Relaxed structures: I4/m Hf5Te4(110) on Fm-3m Au(100)

4 cells of Hf5Te4(110) on 13 of Au(100), with [1-13] along [01-2]; the film is strained by +0.7% and −4.2% in the plane and +1.6% along its normal. The learned potential PET-MAD placed the film on the substrate, for up to three pairs of terminations. DFT then relaxed up to 6 Å on each side of the interface, with the rest of the substrate held and the rest of the film rigid, and the same atoms of each slab alone.

The interface (78 Au, 40 Hf and 32 Te atoms), relaxed in r2SCAN+rVV10:
150
Lattice="2.9074 8.722 0 -11.6294 2.9074 0 0 0 40.32" pbc="T T F"
Au -4.358 1.448 7.402
Au -1.451 1.448 7.402
Au -10.173 4.355 7.402
Au -7.266 4.355 7.402
Au -4.358 4.355 7.402
Au -1.451 4.355 7.402
Au -10.173 7.262 7.402
Au -7.266 7.262 7.402
Au -4.358 7.262 7.402
Au -1.451 7.262 7.402
Au 1.456 7.262 7.402
Au -7.266 10.17 7.402
Au -4.358 10.17 7.402
Au -8.721 2.9 9.439
Au -5.814 2.9 9.439
Au -2.906 2.9 9.439
Au 0.001 2.9 9.439
Au -8.721 5.807 9.439
Au -5.814 5.807 9.439
Au -2.906 5.807 9.439
Au 0.001 5.807 9.439
Au -8.721 8.715 9.439
Au -5.814 8.715 9.439
Au -2.906 8.715 9.439
Au 0.001 8.715 9.439
Au -8.721 11.622 9.439
Au -4.354 1.457 11.507
Au -1.447 1.457 11.507
Au -10.169 4.364 11.507
Au -7.262 4.364 11.507
Au -4.354 4.364 11.507
Au -1.447 4.364 11.507
Au -10.169 7.271 11.507
Au -7.262 7.271 11.507
Au -4.354 7.271 11.507
Au -1.447 7.271 11.507
Au 1.46 7.271 11.507
Au -7.262 10.179 11.507
Au -4.354 10.179 11.507
Au -8.717 2.917 13.575
Au -5.818 2.918 13.589
Au -2.912 2.91 13.56
Au 0.005 2.907 13.553
Au -8.696 5.813 13.58
Au -5.818 5.809 13.582
Au -2.909 5.814 13.558
Au 0.013 5.827 13.559
Au -8.694 8.708 13.569
Au -5.799 8.712 13.58
Au 0.012 8.723 13.559
Au -2.921 8.756 13.575
Au -8.702 11.616 13.56
Au -4.337 1.479 15.609
Au -1.442 1.458 15.607
Au -1.462 4.345 15.62
Au -10.216 4.355 15.629
Au -4.326 4.38 15.647
Au -4.348 7.249 15.634
Au -10.165 7.258 15.581
Au -1.456 7.26 15.572
Au 1.512 7.269 15.619
Au -7.248 10.151 15.64
Au -7.284 4.355 15.67
Au -7.207 7.258 15.687
Au -4.423 10.207 15.679
Au -5.787 2.948 17.629
Au -8.762 5.839 17.624
Au 0.063 5.804 17.558
Au -2.87 8.7 17.572
Au 0.023 8.756 17.623
Au -5.744 5.799 17.749
Au -8.598 8.723 17.694
Au -8.93 2.906 17.771
Au -2.916 2.911 17.797
Au -0.088 2.875 17.765
Au -2.852 5.762 17.849
Au 2.8 8.686 17.815
Au -5.704 8.647 17.915
Hf -10.492 4.475 19.93
Hf -1.201 4.496 19.871
Hf -3.404 7.437 20.036
Hf -5.462 10.352 20.149
Te -5.473 1.491 20.212
Te -7.6 4.447 20.235
Te -9.868 7.321 20.214
Te -0.446 7.285 20.202
Te -1.679 1.86 20.912
Te -8.264 10.585 20.92
Te -3.9 4.744 20.966
Te -6.116 7.659 20.968
Hf -6.007 3.337 22.35
Hf -8.22 6.273 22.342
Hf 1.232 6.276 22.326
Hf -0.916 9.164 22.321
Hf -9.113 3.367 22.709
Hf 0.335 3.351 22.702
Hf -1.852 6.245 22.712
Hf -4.023 9.154 22.72
Hf -0.548 0.462 23.175
Hf -2.713 3.349 23.181
Hf -4.912 6.278 23.193
Hf -7.104 9.204 23.191
Te -4.85 1.948 24.564
Te -7.042 4.865 24.559
Te -9.228 7.781 24.563
Te 0.227 7.773 24.565
Hf -7.652 2.17 25.242
Hf -9.832 5.077 25.242
Hf -0.383 5.077 25.242
Hf -2.564 7.984 25.242
Te -1.099 2.309 25.314
Te -3.28 5.216 25.314
Te -5.46 8.123 25.314
Te -7.641 11.031 25.314
Te -6.561 2.957 27.811
Te -8.741 5.865 27.811
Te 0.708 5.865 27.811
Te -1.473 8.772 27.811
Hf -9.456 3.095 27.885
Hf -0.007 3.095 27.885
Hf -2.188 6.002 27.885
Hf -4.368 8.909 27.885
Te -0.609 0.399 28.604
Te -2.789 3.307 28.604
Te -4.97 6.214 28.604
Te -7.151 9.121 28.604
Hf -4.924 1.899 29.971
Hf -7.105 4.807 29.971
Hf -9.285 7.714 29.971
Hf 0.164 7.714 29.971
Hf -10.192 4.809 30.332
Hf -0.743 4.809 30.332
Hf -2.924 7.716 30.332
Hf -5.104 10.624 30.332
Hf -1.647 1.902 30.853
Hf -3.827 4.81 30.853
Hf -6.008 7.717 30.853
Hf -8.188 10.624 30.853
Te -5.917 3.435 32.263
Te -8.097 6.343 32.263
Te 1.352 6.343 32.263
Te -0.829 9.25 32.263
Hf -8.741 3.619 32.576
Hf 0.708 3.619 32.576
Hf -1.472 6.526 32.576
Hf -3.653 9.433 32.576
Te 0.058 0.888 32.991
Te -2.123 3.795 32.991
Te -4.303 6.702 32.991
Te -6.484 9.61 32.991

The strained slab of I4/m Hf5Te4(110) alone (40 Hf and 32 Te atoms), relaxed in r2SCAN+rVV10:
72
Lattice="2.9074 8.722 0 -11.6294 2.9074 0 0 0 25.92" pbc="T T F"
Te -5.534 1.453 6.527
Te -7.714 4.361 6.526
Te -9.895 7.268 6.527
Te -0.446 7.269 6.526
Hf -10.552 4.538 6.923
Hf -1.103 4.538 6.923
Hf -3.283 7.445 6.922
Hf -5.464 10.353 6.923
Te -1.742 1.82 7.282
Te -3.923 4.727 7.282
Te -6.103 7.635 7.282
Te -8.284 10.542 7.282
Hf -5.99 3.348 8.68
Hf -8.17 6.255 8.68
Hf 1.279 6.255 8.68
Hf -0.901 9.162 8.68
Hf -9.114 3.341 9.181
Hf 0.335 3.341 9.18
Hf -1.846 6.248 9.181
Hf -4.026 9.155 9.18
Hf -0.587 0.43 9.562
Hf -2.766 3.337 9.562
Hf -4.947 6.245 9.562
Hf -7.128 9.152 9.562
Te -4.872 1.926 10.921
Te -7.052 4.833 10.922
Te -9.233 7.74 10.921
Te 0.216 7.74 10.922
Hf -7.659 2.146 11.641
Hf -9.84 5.053 11.641
Hf -0.391 5.053 11.641
Hf -2.571 7.96 11.641
Te -1.107 2.285 11.712
Te -3.287 5.192 11.712
Te -5.468 8.099 11.712
Te -7.648 11.007 11.712
Te -6.568 2.933 14.209
Te -8.748 5.841 14.209
Te 0.7 5.841 14.209
Te -1.48 8.748 14.209
Hf -9.464 3.071 14.284
Hf -0.015 3.071 14.284
Hf -2.195 5.978 14.284
Hf -4.376 8.885 14.284
Te -0.616 0.375 15.002
Te -2.797 3.283 15.002
Te -4.977 6.19 15.002
Te -7.158 9.097 15.002
Hf -4.932 1.875 16.369
Hf -7.112 4.783 16.369
Hf -9.293 7.69 16.369
Hf 0.156 7.69 16.369
Hf -10.2 4.785 16.73
Hf -0.751 4.785 16.73
Hf -2.931 7.692 16.73
Hf -5.112 10.6 16.73
Hf -1.654 1.878 17.251
Hf -3.834 4.786 17.251
Hf -6.015 7.693 17.251
Hf -8.196 10.6 17.251
Te -5.924 3.411 18.661
Te -8.105 6.319 18.661
Te 1.344 6.319 18.661
Te -0.836 9.226 18.661
Hf -8.748 3.595 18.974
Hf 0.701 3.595 18.974
Hf -1.48 6.502 18.974
Hf -3.66 9.409 18.974
Te 0.05 0.864 19.389
Te -2.13 3.771 19.389
Te -4.311 6.678 19.389
Te -6.491 9.586 19.389
